Relaxed point defects in B12Si2Mg (Cm)

Each is one defect in a periodic cell, named by the atoms that it adds and removes. Nearby atoms may have rearranged, and its site needn't be the most stable one. Unless it was free, the lattice is the bulk crystal's, which may come from another functional.

One B vacancy (B95Mg8Si16, charge -3), loosely relaxed in r2SCAN:
119
Lattice="10.5514 0 -0.1628 0 -10.8886 0 2.4116 -5.4443 -9.9648" pbc="T T T"
B 9.408 -14.195 -10.006
B 9.399 -7.586 -9.983
B 4.124 -13.046 -9.892
B 4.114 -8.753 -9.914
B 7.962 -15.394 -9.841
B 2.709 -11.837 -9.76
B 2.676 -9.961 -9.778
B 7.944 -6.388 -9.835
B 8.799 -12.644 -9.271
B 11.91 -12.829 -9.197
B 8.778 -9.138 -9.25
B 11.891 -8.977 -9.202
B 3.466 -7.178 -9.2
B 6.592 -14.453 -9.06
B 6.56 -7.36 -9.092
Mg 3.832 -15.215 -8.865
B 12.288 -14.474 -8.851
B 12.334 -7.321 -8.824
B 7.082 -12.79 -8.729
B 7.059 -9.015 -8.733
B 8.282 -14.156 -8.497
B 8.221 -7.622 -8.478
B 2.978 -13.068 -8.41
B 2.957 -8.715 -8.408
Si 10.438 -12.053 -8.197
Si 10.422 -9.738 -8.186
Si 5.017 -6.592 -8.083
Mg 3.677 -10.928 -7.62
Mg 8.433 -10.908 -7.581
Si 5.8 -4.555 -7.476
Mg 8.142 -5.456 -7.445
Si 11.794 -6.567 -7.071
Si 11.797 -4.331 -7.082
Si 6.425 -12.073 -6.961
Si 6.414 -9.735 -6.97
B 8.641 -14.149 -6.678
B 8.602 -7.629 -6.676
B 3.325 -13.087 -6.605
B 3.294 -8.737 -6.588
B 9.783 -12.765 -6.417
B 9.758 -9.016 -6.424
B 4.451 -7.344 -6.335
B 4.503 -3.591 -6.291
B 10.251 -7.349 -6.079
B 10.273 -3.548 -6.057
B 4.921 -8.99 -5.955
B 4.938 -12.818 -5.929
B 8.06 -12.655 -5.886
B 8.042 -9.134 -5.896
B 2.757 -7.219 -5.813
B 2.783 -3.714 -5.813
B 8.899 -6.388 -5.304
B 8.911 -4.494 -5.296
B 3.603 -11.842 -5.204
B 3.592 -9.977 -5.212
B 7.419 -7.583 -5.173
B 2.17 -13.033 -5.08
B 2.146 -8.778 -5.076
B 10.857 -8.762 -5.052
B 7.441 -3.299 -5.141
B 10.884 -13.021 -5.044
B 5.576 -7.588 -4.976
B 9.421 -11.818 -4.897
B 9.405 -9.953 -4.904
B 5.592 -3.301 -4.912
B 4.116 -6.398 -4.826
B 4.12 -4.519 -4.801
B 10.24 -7.206 -4.331
B 10.252 -3.686 -4.316
B 8.081 -12.791 -4.159
B 4.96 -12.644 -4.199
B 4.964 -9.142 -4.229
B 8.06 -8.977 -4.173
B 2.782 -7.387 -4.092
B 2.793 -3.531 -4.084
B 8.52 -7.322 -3.813
B 8.539 -3.56 -3.792
B 3.249 -12.77 -3.699
B 3.252 -9.039 -3.709
B 9.672 -8.721 -3.547
B 4.392 -7.623 -3.451
B 9.698 -2.155 -3.533
B 4.403 -3.29 -3.43
Si 6.589 -12.044 -3.139
Si 6.583 -9.732 -3.146
Si 1.308 -6.623 -3.081
Si 1.313 -4.304 -3.085
Mg 10.485 -10.861 -2.672
Mg 5.196 -5.468 -2.66
Mg 4.554 -10.878 -2.58
Mg 9.895 -5.467 -2.549
Si 7.836 -6.628 -2.049
Si 7.836 -4.283 -2.046
Si 2.555 -1.176 -1.95
Si 2.54 -9.719 -1.944
B 9.976 -8.74 -1.76
B 9.985 -2.181 -1.739
B 4.692 -7.624 -1.635
B 4.706 -3.288 -1.639
B 5.876 -9.022 -1.388
B 5.886 -1.881 -1.385
B 0.637 -7.334 -1.306
B 0.613 -3.587 -1.324
B 1.023 -8.99 -0.955
B 6.325 -7.363 -1.03
B 9.454 -7.214 -0.957
B 9.451 -3.696 -0.954
B 6.335 -3.538 -1.013
B 1.046 -1.929 -0.946
B 4.169 -1.765 -0.853
B 4.163 -9.147 -0.835
B 10.172 -9.968 -0.424
B 10.228 -0.944 -0.379
B 4.985 -6.394 -0.271
B 4.988 -4.521 -0.274
B 8.796 -8.765 -0.23
B 8.818 -2.15 -0.222
B 3.528 -7.596 -0.114
B 3.54 -3.318 -0.14

One B vacancy (B95Mg8Si16, charge -2, atomic moments summing to 0.6 μB), loosely relaxed in r2SCAN:
119
Lattice="10.5514 0 -0.1628 0 -10.8886 0 2.4116 -5.4443 -9.9648" pbc="T T T"
B 9.403 -14.193 -10.004
B 9.398 -7.586 -9.983
B 4.121 -13.027 -9.871
B 4.119 -8.753 -9.913
B 7.959 -15.395 -9.837
B 2.69 -11.822 -9.765
B 2.672 -9.958 -9.776
B 7.945 -6.388 -9.836
B 8.798 -12.641 -9.271
B 8.78 -9.139 -9.251
B 11.912 -12.826 -9.202
B 11.89 -8.976 -9.2
B 3.466 -7.174 -9.197
B 6.593 -14.451 -9.05
B 6.565 -7.362 -9.09
B 12.287 -14.471 -8.881
Mg 3.815 -15.279 -8.842
B 12.337 -7.323 -8.829
B 7.085 -12.787 -8.729
B 7.06 -9.016 -8.732
B 8.283 -14.154 -8.497
B 8.225 -7.624 -8.478
B 2.988 -13.049 -8.411
B 2.957 -8.714 -8.405
Si 10.438 -12.054 -8.196
Si 10.424 -9.739 -8.187
Si 5.033 -6.597 -8.072
Mg 3.709 -10.909 -7.605
Mg 8.433 -10.903 -7.584
Mg 8.162 -5.461 -7.459
Si 5.802 -4.55 -7.47
Si 11.798 -6.57 -7.071
Si 11.826 -4.341 -7.078
Si 6.429 -12.072 -6.961
Si 6.415 -9.734 -6.965
B 8.643 -14.153 -6.684
B 8.602 -7.63 -6.676
B 3.325 -13.08 -6.607
B 3.291 -8.736 -6.583
B 9.786 -12.767 -6.421
B 9.761 -9.018 -6.421
B 4.45 -7.347 -6.325
B 4.499 -3.586 -6.298
B 10.253 -7.345 -6.076
B 10.278 -3.548 -6.072
B 4.94 -12.814 -5.935
B 8.066 -12.658 -5.891
B 8.045 -9.133 -5.894
B 4.919 -8.994 -5.948
B 2.762 -7.219 -5.81
B 2.794 -3.707 -5.811
B 8.897 -6.388 -5.306
B 8.914 -4.499 -5.303
B 3.604 -11.837 -5.203
B 3.588 -9.976 -5.203
B 7.417 -7.582 -5.173
B 2.171 -13.03 -5.081
B 10.89 -13.024 -5.05
B 2.142 -8.777 -5.07
B 10.86 -8.763 -5.051
B 7.444 -3.304 -5.15
B 5.576 -7.589 -4.97
B 9.422 -11.823 -4.901
B 9.405 -9.954 -4.903
B 5.597 -3.303 -4.922
B 4.116 -6.394 -4.823
B 4.122 -4.518 -4.801
B 10.236 -7.209 -4.326
B 10.256 -3.692 -4.327
B 8.082 -12.797 -4.164
B 4.963 -12.643 -4.205
B 4.955 -9.142 -4.22
B 8.058 -8.977 -4.172
B 2.78 -7.381 -4.087
B 2.795 -3.529 -4.081
B 8.517 -7.319 -3.815
B 8.542 -3.565 -3.8
B 3.254 -12.766 -3.701
B 3.246 -9.03 -3.7
B 9.671 -8.72 -3.547
B 9.702 -2.164 -3.539
B 4.39 -7.619 -3.445
B 4.406 -3.289 -3.432
Si 6.594 -12.044 -3.143
Si 6.583 -9.732 -3.144
Si 1.312 -6.625 -3.069
Si 1.32 -4.306 -3.078
Mg 10.469 -10.876 -2.703
Mg 5.195 -5.464 -2.657
Mg 4.564 -10.886 -2.559
Mg 9.879 -5.459 -2.586
Si 7.83 -6.622 -2.054
Si 7.835 -4.279 -2.047
Si 2.538 -9.724 -1.92
Si 2.556 -1.177 -1.947
B 9.954 -8.74 -1.761
B 9.984 -2.184 -1.743
B 4.688 -7.623 -1.633
B 4.706 -3.288 -1.639
B 5.871 -9.021 -1.386
B 5.885 -1.88 -1.387
B 0.632 -7.341 -1.29
B 0.607 -3.583 -1.322
B 6.323 -7.36 -1.031
B 9.449 -7.207 -0.964
B 9.449 -3.697 -0.955
B 6.334 -3.536 -1.015
B 1 -8.998 -0.944
B 1.045 -1.927 -0.95
B 4.169 -1.767 -0.851
B 4.165 -9.144 -0.827
B 10.146 -9.978 -0.442
B 10.222 -0.946 -0.388
B 8.788 -8.759 -0.253
B 4.985 -6.392 -0.27
B 4.987 -4.52 -0.273
B 8.813 -2.149 -0.223
B 3.529 -7.596 -0.107
B 3.541 -3.319 -0.139

One interstitial Si atom (B96Mg8Si17, charge +2), loosely relaxed in r2SCAN:
121
Lattice="10.5514 0 -0.1628 0 -10.8886 0 2.4116 -5.4443 -9.9648" pbc="T T T"
B 9.444 -14.201 -9.985
B 9.443 -7.574 -9.985
B 4.162 -13.011 -9.91
B 4.16 -8.765 -9.911
B 7.982 -15.392 -9.849
B 2.695 -11.819 -9.778
B 2.696 -9.955 -9.778
B 7.98 -6.382 -9.85
B 8.825 -12.648 -9.253
B 8.822 -9.126 -9.251
B 3.55 -14.558 -9.173
B 11.919 -12.797 -9.196
B 11.919 -8.977 -9.193
B 3.551 -7.217 -9.175
B 6.642 -14.413 -9.11
B 6.637 -7.36 -9.116
B 12.375 -14.449 -8.82
B 12.375 -7.325 -8.822
B 7.105 -12.768 -8.734
B 7.101 -9.006 -8.735
B 8.267 -14.174 -8.478
B 8.261 -7.6 -8.478
B 2.981 -13.045 -8.397
B 2.982 -8.732 -8.398
Si 10.454 -12.046 -8.18
Si 10.449 -9.731 -8.178
Si 5.172 -15.177 -8.091
Si 5.173 -6.602 -8.093
Mg 3.941 -10.886 -7.79
Mg 3.109 -5.446 -7.669
Mg 9.075 -5.445 -7.66
Mg 8.421 -10.887 -7.647
Si 11.708 -6.613 -7.054
Si 11.707 -4.274 -7.052
Si 6.442 -12.054 -6.972
Si 6.437 -9.719 -6.968
B 8.583 -14.169 -6.675
B 8.576 -7.603 -6.674
B 3.314 -13.049 -6.606
B 3.312 -8.731 -6.606
B 9.762 -12.761 -6.427
B 9.757 -9.012 -6.426
B 4.485 -7.317 -6.343
B 4.488 -3.574 -6.341
B 4.945 -12.809 -5.965
B 4.941 -8.973 -5.962
B 10.204 -7.356 -6.043
B 10.21 -3.53 -6.038
B 8.051 -12.647 -5.892
B 8.049 -9.127 -5.891
B 2.786 -7.181 -5.824
B 2.789 -3.713 -5.824
B 8.863 -6.372 -5.298
B 8.866 -4.513 -5.298
B 3.612 -11.849 -5.212
B 3.605 -9.931 -5.209
B 7.42 -7.563 -5.165
B 7.425 -3.323 -5.168
B 2.171 -13.062 -5.108
B 2.159 -8.721 -5.104
B 10.837 -13.022 -5.036
B 10.84 -8.751 -5.041
B 5.596 -7.566 -4.963
B 5.599 -3.323 -4.964
B 9.404 -11.817 -4.918
B 9.407 -9.952 -4.918
B 4.142 -6.373 -4.823
B 4.145 -4.518 -4.823
B 10.246 -7.191 -4.315
B 10.248 -3.693 -4.311
B 8.082 -12.806 -4.174
B 4.973 -12.65 -4.225
B 4.969 -9.128 -4.223
B 8.083 -8.967 -4.171
Si 1.805 -10.947 -4.117
B 2.798 -7.345 -4.089
B 2.802 -3.547 -4.085
B 8.534 -7.318 -3.796
B 8.534 -3.566 -3.794
B 3.284 -12.798 -3.697
B 3.278 -8.983 -3.694
B 9.71 -8.724 -3.539
B 9.706 -2.161 -3.534
B 4.424 -7.589 -3.447
B 4.431 -3.302 -3.448
Si 6.585 -12.064 -3.171
Si 6.583 -9.711 -3.168
Si 1.325 -6.596 -3.081
Si 1.323 -4.295 -3.076
Mg 5.305 -5.45 -2.657
Mg 9.878 -5.444 -2.643
Mg 9.181 -10.884 -2.499
Mg 4.697 -10.883 -2.242
Si 7.873 -6.615 -2.032
Si 7.871 -4.27 -2.029
Si 2.576 -9.708 -1.924
Si 2.573 -1.171 -1.925
B 10.041 -8.727 -1.742
B 10.037 -2.159 -1.738
B 4.745 -7.589 -1.646
B 4.75 -3.302 -1.65
B 5.928 -8.993 -1.389
B 5.928 -1.896 -1.392
B 0.651 -7.315 -1.323
B 0.649 -3.572 -1.321
B 6.374 -7.349 -1.013
B 9.487 -7.207 -0.954
B 9.486 -3.68 -0.953
B 6.377 -3.541 -1.012
B 4.216 -9.09 -0.864
B 1.095 -8.971 -0.932
B 1.093 -1.918 -0.933
B 4.218 -1.803 -0.873
B 10.323 -9.954 -0.363
B 10.321 -0.934 -0.362
B 5.036 -6.371 -0.269
B 5.036 -4.519 -0.27
B 8.863 -8.757 -0.224
B 8.863 -2.129 -0.223
B 3.583 -7.558 -0.137
B 3.581 -3.33 -0.141

One interstitial Si atom (B96Mg8Si17, charge +4), loosely relaxed in r2SCAN:
121
Lattice="10.5514 0 -0.1628 0 -10.8886 0 2.4116 -5.4443 -9.9648" pbc="T T T"
B 9.438 -14.215 -10.003
B 9.433 -7.568 -9.975
B 7.981 -15.399 -9.855
B 4.161 -13.009 -9.921
B 4.097 -8.802 -9.942
B 7.993 -6.358 -9.855
B 2.714 -11.83 -9.779
B 2.662 -9.999 -9.797
B 8.808 -12.655 -9.287
B 3.51 -14.578 -9.2
B 11.929 -12.813 -9.208
B 8.812 -9.136 -9.247
B 11.907 -8.983 -9.191
B 3.525 -7.151 -9.201
B 6.659 -14.412 -9.134
B 6.657 -7.343 -9.134
B 12.363 -14.461 -8.827
B 7.103 -12.761 -8.758
B 12.375 -7.294 -8.82
B 7.123 -9.014 -8.73
B 8.267 -14.171 -8.482
B 8.262 -7.588 -8.463
B 3.002 -13.055 -8.405
B 2.968 -8.747 -8.41
Si 10.426 -12.09 -8.201
Si 10.417 -9.733 -8.174
Si 5.182 -6.403 -8.167
Si 5.14 -15.011 -8.104
Si 5.059 -8.64 -8.144
Mg 9.125 -5.402 -7.666
Mg 8.441 -10.976 -7.579
Mg 3.126 -5.358 -7.488
Mg 2.314 -11.021 -7.288
Si 11.705 -6.605 -7.057
Si 11.684 -4.251 -7.052
Si 6.41 -12.138 -6.983
Si 6.449 -9.88 -6.814
B 8.574 -14.165 -6.672
B 8.574 -7.586 -6.681
B 3.32 -13.066 -6.597
B 3.308 -8.739 -6.577
B 9.755 -12.764 -6.415
B 9.743 -9.012 -6.427
B 4.503 -7.305 -6.349
B 4.471 -3.576 -6.31
B 10.203 -7.358 -6.057
B 10.198 -3.523 -6.033
B 4.927 -12.815 -5.947
B 8.045 -12.645 -5.89
B 8.064 -9.085 -5.895
B 4.923 -8.977 -5.922
B 2.778 -7.195 -5.842
B 2.755 -3.684 -5.798
B 8.871 -6.365 -5.305
B 8.864 -4.504 -5.296
B 3.608 -11.834 -5.226
B 3.593 -9.977 -5.229
B 7.421 -7.552 -5.171
B 7.416 -3.315 -5.16
B 2.142 -13.017 -5.077
B 2.13 -8.761 -5.087
B 10.855 -8.765 -5.063
B 10.863 -13.006 -5.043
B 5.602 -7.562 -4.972
B 5.591 -3.32 -4.955
B 9.403 -11.811 -4.911
B 9.403 -9.955 -4.915
B 4.127 -6.362 -4.834
B 4.122 -4.518 -4.821
B 10.248 -7.211 -4.336
B 10.247 -3.668 -4.31
B 8.07 -12.796 -4.17
B 4.972 -12.655 -4.223
B 4.982 -9.129 -4.213
B 8.061 -8.968 -4.178
B 2.795 -7.351 -4.113
B 2.791 -3.537 -4.08
B 8.529 -7.32 -3.806
B 8.527 -3.553 -3.789
B 3.255 -12.772 -3.716
B 3.249 -9.018 -3.731
B 9.686 -8.727 -3.546
B 4.412 -7.601 -3.47
B 4.411 -3.293 -3.456
B 9.689 -2.151 -3.534
Si 6.601 -12.047 -3.154
Si 6.611 -9.736 -3.145
Si 1.326 -6.61 -3.082
Si 1.32 -4.304 -3.083
Mg 10.486 -10.868 -2.768
Mg 9.814 -5.461 -2.808
Mg 5.314 -5.459 -2.712
Mg 4.585 -10.883 -2.603
Si 2.577 -9.715 -1.959
Si 7.866 -6.623 -2.029
Si 7.863 -4.279 -2.024
Si 2.58 -1.169 -1.967
B 10.003 -8.725 -1.745
B 4.731 -7.603 -1.669
B 4.754 -3.286 -1.674
B 10.012 -2.162 -1.734
B 5.911 -9.019 -1.406
B 5.918 -1.872 -1.395
B 0.635 -7.322 -1.333
B 0.614 -3.598 -1.341
B 1.078 -8.974 -0.951
B 6.358 -7.364 -1.04
B 9.484 -7.2 -0.96
B 9.474 -3.7 -0.951
B 6.36 -3.539 -1.009
B 4.202 -9.13 -0.887
B 1.089 -1.913 -0.949
B 4.198 -1.754 -0.886
B 10.286 -9.958 -0.371
B 10.284 -0.922 -0.372
B 5.021 -6.381 -0.289
B 5.034 -4.537 -0.274
B 8.844 -8.772 -0.238
B 3.571 -7.567 -0.161
B 3.646 -3.319 -0.188
B 8.854 -2.122 -0.216

One interstitial Si atom (B96Mg8Si17, charge -2), loosely relaxed in r2SCAN:
121
Lattice="10.5514 0 -0.1628 0 -10.8886 0 2.4116 -5.4443 -9.9648" pbc="T T T"
B 9.424 -14.199 -10
B 9.424 -7.58 -9.996
B 4.147 -13.018 -9.904
B 4.147 -8.756 -9.909
B 7.975 -15.4 -9.832
B 7.974 -6.378 -9.831
B 2.7 -11.818 -9.75
B 2.702 -9.958 -9.749
B 8.807 -12.646 -9.265
B 8.806 -9.132 -9.264
B 3.536 -14.565 -9.165
B 11.906 -12.814 -9.198
B 11.908 -8.961 -9.197
B 3.537 -7.209 -9.169
B 6.63 -14.407 -9.104
B 6.63 -7.371 -9.106
B 12.368 -14.463 -8.822
B 12.37 -7.312 -8.823
B 7.097 -12.755 -8.739
B 7.094 -9.025 -8.739
B 8.26 -14.171 -8.479
B 8.26 -7.611 -8.477
B 2.974 -13.041 -8.394
B 2.976 -8.737 -8.395
Si 10.435 -12.041 -8.192
Si 10.437 -9.739 -8.19
Si 5.16 -15.18 -8.081
Si 5.163 -6.597 -8.083
Mg 9.006 -5.448 -7.683
Mg 3.807 -10.887 -7.607
Mg 8.411 -10.89 -7.648
Mg 3.126 -5.446 -7.581
Si 11.691 -6.618 -7.056
Si 11.689 -4.276 -7.054
Si 6.419 -12.057 -6.968
Si 6.413 -9.72 -6.966
B 8.612 -14.152 -6.693
B 8.61 -7.625 -6.689
B 3.282 -13.032 -6.598
B 3.286 -8.741 -6.598
B 9.748 -12.736 -6.422
B 9.747 -9.047 -6.421
B 4.448 -7.33 -6.339
B 4.441 -3.558 -6.34
B 4.911 -12.809 -5.956
B 4.913 -8.97 -5.954
B 10.229 -7.41 -6.039
B 10.228 -3.488 -6.035
B 8.041 -12.64 -5.898
B 8.042 -9.145 -5.896
B 2.747 -7.219 -5.812
B 2.743 -3.669 -5.811
B 8.885 -6.393 -5.332
B 8.884 -4.505 -5.33
B 3.554 -11.805 -5.242
B 3.556 -9.97 -5.24
B 7.449 -7.598 -5.181
B 7.456 -3.291 -5.187
B 2.125 -12.981 -5.081
B 2.13 -8.794 -5.084
B 10.859 -8.798 -5.05
B 10.855 -12.981 -5.045
Si 6.525 -5.407 -5.033
B 9.419 -11.805 -4.877
B 9.423 -9.976 -4.877
B 5.53 -7.6 -4.941
B 5.518 -3.291 -4.938
B 4.075 -6.382 -4.805
B 4.068 -4.502 -4.802
B 10.247 -7.216 -4.317
B 10.243 -3.675 -4.315
B 8.066 -12.802 -4.168
B 4.943 -12.635 -4.221
B 4.946 -9.139 -4.221
B 8.068 -8.977 -4.166
B 2.756 -7.392 -4.094
B 2.747 -3.488 -4.092
B 8.546 -7.335 -3.789
B 8.544 -3.555 -3.786
B 3.236 -12.741 -3.712
B 3.238 -9.032 -3.711
B 9.687 -8.748 -3.526
B 9.685 -2.144 -3.526
B 4.37 -7.609 -3.441
B 4.358 -3.278 -3.439
Si 6.582 -12.045 -3.164
Si 6.584 -9.731 -3.162
Si 1.309 -6.606 -3.081
Si 1.303 -4.286 -3.079
Mg 10.516 -10.892 -2.733
Mg 5.34 -5.44 -2.686
Mg 4.58 -10.889 -2.553
Mg 9.878 -5.445 -2.589
Si 7.865 -6.612 -2.034
Si 7.862 -4.284 -2.036
Si 2.571 -9.716 -1.938
Si 2.571 -1.166 -1.942
B 10.006 -8.734 -1.731
B 4.721 -7.6 -1.658
B 4.716 -3.287 -1.658
B 10.003 -2.153 -1.73
B 5.898 -9.024 -1.398
B 5.901 -1.867 -1.398
B 0.632 -7.311 -1.309
B 0.629 -3.58 -1.31
B 6.358 -7.367 -1.029
B 9.469 -7.212 -0.957
B 9.467 -3.679 -0.955
B 6.356 -3.525 -1.029
B 4.193 -9.126 -0.864
B 1.083 -8.96 -0.926
B 1.081 -1.93 -0.929
B 4.192 -1.765 -0.865
B 10.289 -9.96 -0.373
B 10.288 -0.931 -0.374
B 5.008 -6.375 -0.301
B 5.008 -4.517 -0.302
B 8.852 -8.76 -0.224
B 8.851 -2.131 -0.222
B 3.572 -7.574 -0.135
B 3.571 -3.316 -0.138

One interstitial Si atom (B96Mg8Si17, charge +3, atomic moments summing to 0.6 μB), loosely relaxed in r2SCAN:
121
Lattice="10.5514 0 -0.1628 0 -10.8886 0 2.4116 -5.4443 -9.9648" pbc="T T T"
B 9.439 -14.212 -9.996
B 4.064 -8.77 -9.984
B 9.431 -7.558 -9.994
B 4.163 -13.007 -9.912
B 7.989 -6.36 -9.857
B 7.982 -15.398 -9.85
B 2.708 -11.821 -9.779
B 2.649 -9.977 -9.805
B 8.81 -12.655 -9.279
B 8.826 -9.129 -9.263
B 3.519 -14.578 -9.191
B 11.93 -12.81 -9.203
B 11.884 -8.964 -9.208
B 3.51 -7.166 -9.204
B 6.655 -14.415 -9.124
B 6.659 -7.358 -9.133
B 12.368 -14.458 -8.823
B 12.351 -7.298 -8.828
B 7.101 -12.76 -8.749
B 7.15 -9.019 -8.727
B 8.267 -14.171 -8.48
B 8.268 -7.595 -8.468
B 3.005 -13.052 -8.403
B 2.923 -8.724 -8.417
Si 10.431 -12.078 -8.197
Si 10.417 -9.729 -8.168
Si 5.054 -8.847 -8.216
Si 5.15 -15.085 -8.106
Si 5.164 -6.52 -8.137
Mg 9.117 -5.414 -7.661
Mg 8.424 -10.956 -7.589
Mg 3.13 -5.38 -7.491
Mg 2.379 -10.985 -7.323
Si 11.703 -6.604 -7.056
Si 11.686 -4.258 -7.053
Si 6.408 -12.106 -6.983
Si 6.47 -9.831 -6.802
B 8.576 -14.164 -6.677
B 8.581 -7.6 -6.672
B 3.321 -13.063 -6.599
B 3.302 -8.733 -6.563
B 9.755 -12.759 -6.419
B 9.763 -9.013 -6.414
B 4.493 -7.317 -6.334
B 4.475 -3.581 -6.321
B 4.93 -12.814 -5.955
B 10.208 -7.358 -6.046
B 10.199 -3.52 -6.041
B 8.041 -12.645 -5.9
B 8.084 -9.111 -5.878
B 4.936 -8.974 -5.903
B 2.772 -7.197 -5.825
B 2.757 -3.683 -5.804
B 8.871 -6.371 -5.302
B 8.868 -4.505 -5.302
B 3.608 -11.831 -5.226
B 3.599 -9.971 -5.217
B 7.429 -7.565 -5.165
B 7.417 -3.315 -5.17
B 2.144 -13.016 -5.082
B 2.135 -8.756 -5.071
B 10.862 -13.007 -5.047
B 10.866 -8.759 -5.047
B 5.599 -7.565 -4.96
B 5.59 -3.319 -4.963
B 9.404 -11.811 -4.911
B 9.416 -9.952 -4.903
B 4.127 -6.364 -4.825
B 4.123 -4.516 -4.825
B 10.255 -7.206 -4.323
B 10.243 -3.67 -4.32
B 8.065 -12.796 -4.181
B 4.971 -12.653 -4.23
B 4.977 -9.118 -4.197
B 8.077 -8.969 -4.163
B 2.794 -7.346 -4.095
B 2.791 -3.534 -4.084
B 8.533 -7.319 -3.799
B 8.525 -3.554 -3.801
B 3.254 -12.77 -3.719
B 3.249 -9.011 -3.714
B 9.697 -8.721 -3.536
B 4.406 -7.597 -3.453
B 4.411 -3.291 -3.461
B 9.68 -2.148 -3.543
Si 6.599 -12.044 -3.166
Si 6.612 -9.733 -3.142
Si 1.324 -6.597 -3.075
Si 1.312 -4.299 -3.091
Mg 10.488 -10.867 -2.765
Mg 9.824 -5.455 -2.786
Mg 5.302 -5.462 -2.711
Mg 4.582 -10.88 -2.604
Si 7.867 -6.621 -2.029
Si 7.855 -4.274 -2.042
Si 2.576 -1.167 -1.968
Si 2.579 -9.711 -1.947
B 10.011 -8.72 -1.739
B 4.732 -7.602 -1.657
B 4.757 -3.283 -1.679
B 9.987 -2.15 -1.746
B 5.914 -9.019 -1.399
B 0.596 -3.576 -1.36
B 5.915 -1.865 -1.404
B 0.639 -7.315 -1.325
B 6.361 -7.364 -1.033
B 9.485 -7.197 -0.956
B 9.459 -3.69 -0.965
B 6.366 -3.53 -1.023
B 1.066 -1.902 -0.965
B 4.204 -9.129 -0.877
B 1.082 -8.968 -0.941
B 4.198 -1.752 -0.886
B 10.288 -9.952 -0.368
B 10.276 -0.915 -0.375
B 5.026 -6.381 -0.283
B 5.049 -4.535 -0.283
B 8.849 -8.767 -0.234
B 3.574 -7.569 -0.151
B 3.658 -3.316 -0.204
B 8.837 -2.11 -0.237

One interstitial B atom (B97Mg8Si16, charge +1), loosely relaxed in r2SCAN:
121
Lattice="10.5514 0 -0.1628 0 -10.8886 0 2.4116 -5.4443 -9.9648" pbc="T T T"
B 9.467 -14.186 -9.945
B 4.167 -13.056 -9.913
B 4.168 -8.718 -9.914
B 9.469 -7.593 -9.944
B 2.715 -11.819 -9.757
B 2.716 -9.955 -9.754
B 8.119 -15.414 -9.742
B 8.119 -6.364 -9.742
B 3.541 -14.579 -9.166
B 11.923 -12.791 -9.176
B 8.804 -12.642 -9.244
B 8.804 -9.134 -9.24
B 11.926 -8.984 -9.17
B 3.542 -7.193 -9.171
B 6.68 -14.479 -9.059
B 6.679 -7.298 -9.066
B 12.371 -14.449 -8.803
B 12.375 -7.326 -8.805
B 7.082 -12.798 -8.741
B 7.081 -8.978 -8.74
B 8.293 -14.164 -8.437
B 2.991 -13.055 -8.391
B 2.997 -8.721 -8.393
B 8.288 -7.613 -8.435
Si 10.443 -12.045 -8.171
Si 10.44 -9.735 -8.167
Si 5.162 -15.181 -8.064
Si 5.168 -6.592 -8.074
Mg 3.825 -10.89 -7.636
Mg 8.431 -10.888 -7.578
Mg 3.123 -5.442 -7.573
Mg 9.088 -5.445 -7.618
Si 6.417 -12.067 -6.987
Si 6.415 -9.706 -6.984
Si 11.694 -6.616 -7.043
Si 11.693 -4.271 -7.04
B 8.581 -14.16 -6.657
B 8.577 -7.618 -6.654
B 3.305 -13.062 -6.595
B 3.307 -8.715 -6.597
B 9.753 -12.759 -6.41
B 9.751 -9.021 -6.408
B 4.472 -7.301 -6.32
B 4.474 -3.586 -6.318
B 4.93 -12.82 -5.962
B 4.932 -8.955 -5.96
B 10.197 -7.365 -6.028
B 10.2 -3.527 -6.025
B 8.035 -12.649 -5.883
B 8.034 -9.131 -5.881
B 2.765 -7.189 -5.806
B 2.766 -3.701 -5.803
B 8.858 -6.381 -5.286
B 8.861 -4.511 -5.288
B 3.589 -11.836 -5.238
B 3.588 -9.942 -5.238
B 7.412 -7.568 -5.157
B 7.412 -3.323 -5.159
B 2.134 -13.031 -5.102
B 2.132 -8.746 -5.101
B 10.854 -13.017 -5.037
B 10.852 -8.761 -5.038
B 5.589 -7.554 -4.956
B 5.588 -3.332 -4.956
B 9.389 -11.826 -4.902
B 9.389 -9.952 -4.903
B 4.129 -6.367 -4.795
B 4.131 -4.517 -4.795
B 10.235 -7.204 -4.305
B 10.234 -3.685 -4.303
B 8.05 -12.807 -4.163
B 4.989 -12.68 -4.241
B 4.987 -9.093 -4.238
B 8.05 -8.973 -4.16
B 2.78 -7.343 -4.083
B 2.781 -3.541 -4.081
B 3.256 -12.794 -3.753
B 8.513 -7.322 -3.785
B 8.513 -3.57 -3.784
B 3.256 -8.978 -3.749
B 9.67 -8.714 -3.529
B 9.667 -2.178 -3.525
B 4.398 -7.622 -3.425
B 4.401 -3.265 -3.427
Si 6.6 -12.041 -3.124
Si 6.593 -9.745 -3.123
Si 1.304 -6.596 -3.067
Si 1.304 -4.292 -3.062
Mg 4.459 -10.89 -3.014
Mg 10.234 -10.889 -2.756
Mg 9.816 -5.445 -2.698
Mg 5.215 -5.441 -2.581
Si 2.195 -11.981 -2.26
Si 2.205 -9.791 -2.247
Si 7.829 -6.621 -2.019
Si 7.823 -4.262 -2.015
B 9.978 -8.706 -1.713
B 9.974 -2.185 -1.71
B 4.701 -7.727 -1.627
B 4.706 -3.16 -1.632
B 5.959 -9.09 -1.344
B 0.627 -7.31 -1.309
B 0.625 -3.578 -1.305
B 5.962 -1.801 -1.344
B 3.451 -10.896 -1.089
B 6.331 -7.405 -1.01
B 6.332 -3.485 -1.007
B 1.046 -8.963 -0.915
B 9.465 -7.186 -0.931
B 9.462 -3.702 -0.926
B 1.047 -1.928 -0.923
B 4.294 -9.383 -0.788
B 4.299 -1.509 -0.794
B 10.279 -9.952 -0.348
B 4.988 -6.433 -0.281
B 4.988 -4.457 -0.282
B 10.28 -0.938 -0.349
B 8.851 -8.74 -0.196
B 3.576 -3.213 -0.152
B 8.853 -2.148 -0.194
B 3.574 -7.675 -0.147
